Relaxed crystal structures

TlWOCl4 (C2/m), relaxed in r2SCAN+U+rVV10:
{"group": "C2/m", "cell": {"a": 12.141, "b": 3.777, "c": 7.54, "beta": 109.38}, "sites": [["Tl", "2a", 0, 0, 0], ["W", "2d", 0, 0.5, 0.5], ["O", "2c", 0, 0, 0.5], ["Cl", "4i", 0.3501, 0, 0.2004], ["Cl", "4i", 0.3596, 0, 0.6559]]}

Tl2WCl6 (P4/mnc), relaxed in r2SCAN+U+rVV10:
{"group": "P4/mnc", "cell": {"a": 6.759, "c": 10.331}, "sites": [["Tl", "4d", 0, 0.5, 0.25], ["W", "2a", 0, 0, 0], ["Cl", "4e", 0, 0, 0.2357], ["Cl", "8h", 0.2183, 0.275, 0]]}

WOCl3 (P-421m), relaxed in r2SCAN+U+rVV10:
{"group": "P-42_1m", "cell": {"a": 10.842, "c": 3.777}, "sites": [["W", "4e", 0.1213, 0.6213, 0.2909], ["O", "4e", 0.1097, 0.6097, 0.7616], ["Cl", "4e", 0.3914, 0.8914, 0.7524], ["Cl", "8f", 0.331, 0.6122, 0.2476]]}

WCl4 (P21/c), relaxed in r2SCAN+U+rVV10:
{"group": "P2_1/c", "cell": {"a": 7.115, "b": 6.009, "c": 6.502, "beta": 121.25}, "sites": [["W", "2a", 0, 0, 0], ["Cl", "4e", 0.1382, 0.3306, 0.2557], ["Cl", "4e", 0.3428, 0.8438, 0.2323]]}

WCl3 (R-3c), relaxed in r2SCAN+U+rVV10:
{"group": "R-3c", "cell": {"a": 6.078, "c": 16.701}, "sites": [["W", "6b", 0, 0, 0], ["Cl", "18e", 0.3296, 0, 0.25]]}

WCl3 (R-3), relaxed in r2SCAN+U+rVV10:
{"group": "R-3", "cell": {"a": 6.153, "c": 17.546}, "sites": [["W", "6c", 0, 0, 0.3335], ["Cl", "18f", 0.3417, 0.3411, 0.0805]]}

W2Cl7 (P42/mmc), relaxed in r2SCAN+U+rVV10:
{"group": "P4_2/mmc", "cell": {"a": 7.099, "c": 9.735}, "sites": [["W", "2a", 0, 0, 0], ["W", "2c", 0, 0.5, 0], ["Cl", "2e", 0, 0, 0.25], ["Cl", "4i", 0, 0.5, 0.2378], ["Cl", "8q", 0.241, 0.2527, 0]]}

TlW2Cl7 (P42/mmc), relaxed in r2SCAN+U+rVV10:
{"group": "P4_2/mmc", "cell": {"a": 6.994, "c": 9.884}, "sites": [["Tl", "2f", 0.5, 0.5, 0.25], ["W", "2a", 0, 0, 0], ["W", "2c", 0, 0.5, 0], ["Cl", "2e", 0, 0, 0.25], ["Cl", "4i", 0, 0.5, 0.2443], ["Cl", "8q", 0.251, 0.2498, 0]]}

WCl3 (Immm), relaxed in r2SCAN+U+rVV10:
{"group": "Immm", "cell": {"a": 3.563, "b": 4.904, "c": 10.845}, "sites": [["W", "2a", 0, 0, 0], ["Cl", "2d", 0.5, 0, 0.5], ["Cl", "4j", 0.5, 0, 0.158]]}

WOCl2 (P42/mcm), relaxed in r2SCAN+U+rVV10:
{"group": "P4_2/mcm", "cell": {"a": 5.373, "c": 11.277}, "sites": [["W", "2a", 0, 0, 0], ["W", "2c", 0.5, 0.5, 0], ["O", "4i", 0.239, 0.239, 0], ["Cl", "8o", 0.2479, 0.2479, 0.3564]]}

TlWCl6 (P42/mmc), relaxed in r2SCAN+U+rVV10:
{"group": "P4_2/mmc", "cell": {"a": 6.787, "c": 10.001}, "sites": [["Tl", "2e", 0, 0, 0.25], ["W", "2c", 0, 0.5, 0], ["Cl", "4i", 0, 0.5, 0.2354], ["Cl", "8q", 0.243, 0.2574, 0]]}

WOCl3 (C2), relaxed in r2SCAN+U+rVV10:
{"group": "C2", "cell": {"a": 10.469, "b": 10.47, "c": 9.629, "beta": 106.17}, "sites": [["W", "4c", 0.0788, 0, 0.8125], ["W", "4c", 0.1722, 0.2503, 0.1911], ["O", "4c", 0.0411, 0.126, 0.1661], ["O", "4c", 0.2111, 0.8749, 0.8424], ["Cl", "2a", 0, 0.3724, 0], ["Cl", "2a", 0, 0.8778, 0], ["Cl", "4c", 0.0749, 0.8866, 0.3553], ["Cl", "4c", 0.105, 0.3655, 0.3588], ["Cl", "4c", 0.1519, 0.1122, 0.6475], ["Cl", "4c", 0.1713, 0.6421, 0.6373], ["Cl", "4c", 0.2485, 0.1234, 0.005]]}
